Relaxed structures from a DFT study of the aqueous equilibrium [SnCl3]⁻ + Cl⁻ ⇌ [SnCl4]²⁻

They can include metastable forms and fragments. Learned potentials proposed many of the starting structures.

A dissolved species (4 Cl and 1 Sn atoms, charge -2, singlet), relaxed in B3LYP-D4 in a continuum of water:
5
pbc="F F F"
Sn -0.149 0.112 -0.64
Cl -1.164 -1.433 1.159
Cl 1.659 1.078 0.929
Cl 1.612 -1.967 -1.503
Cl -1.958 2.21 0.055

A dissolved species with 12 outer waters (4 Cl, 24 H, 12 O and 1 Sn atoms, charge -2, singlet), relaxed in B3LYP-D4 in a continuum of water:
41
pbc="F F F"
Sn -0.125 -0.031 -2.332
Cl -0.182 -1.975 -0.626
Cl 0.939 1.69 -0.71
Cl 2.582 -1.016 -3.159
Cl -2.644 0.775 -1.528
O 0.962 -0.337 3.334
H 1.577 -0.615 2.616
H 0.549 0.498 3.005
O -0.964 -2.156 2.608
H -0.787 -2.186 1.65
H -0.3 -1.502 2.944
O -4.827 3.257 2.13
H -4.137 2.575 1.947
H -5.66 2.763 2.147
O -0.232 1.949 2.32
H -1.185 1.756 2.135
H 0.174 1.946 1.433
O -4.028 -1.827 -0.254
H -3.609 -1.069 -0.716
H -4.965 -1.773 -0.497
O -3.507 -1.108 2.398
H -2.61 -1.494 2.55
H -3.755 -1.425 1.499
O 4.351 -0.509 -0.52
H 4.375 0.474 -0.598
H 3.866 -0.779 -1.327
O 4.042 1.745 -3.765
H 4.894 1.553 -4.187
H 3.6 0.87 -3.686
O -2.841 1.408 1.625
H -3.101 0.508 1.961
H -2.753 1.284 0.657
O 2.446 -1.423 1.258
H 1.709 -1.607 0.645
H 3.151 -1.038 0.681
O 4.15 2.236 -1.028
H 4.201 2.14 -2.008
H 3.19 2.219 -0.855
O 0.557 -2.91 -4.816
H -0.302 -2.513 -4.604
H 1.2 -2.356 -4.328
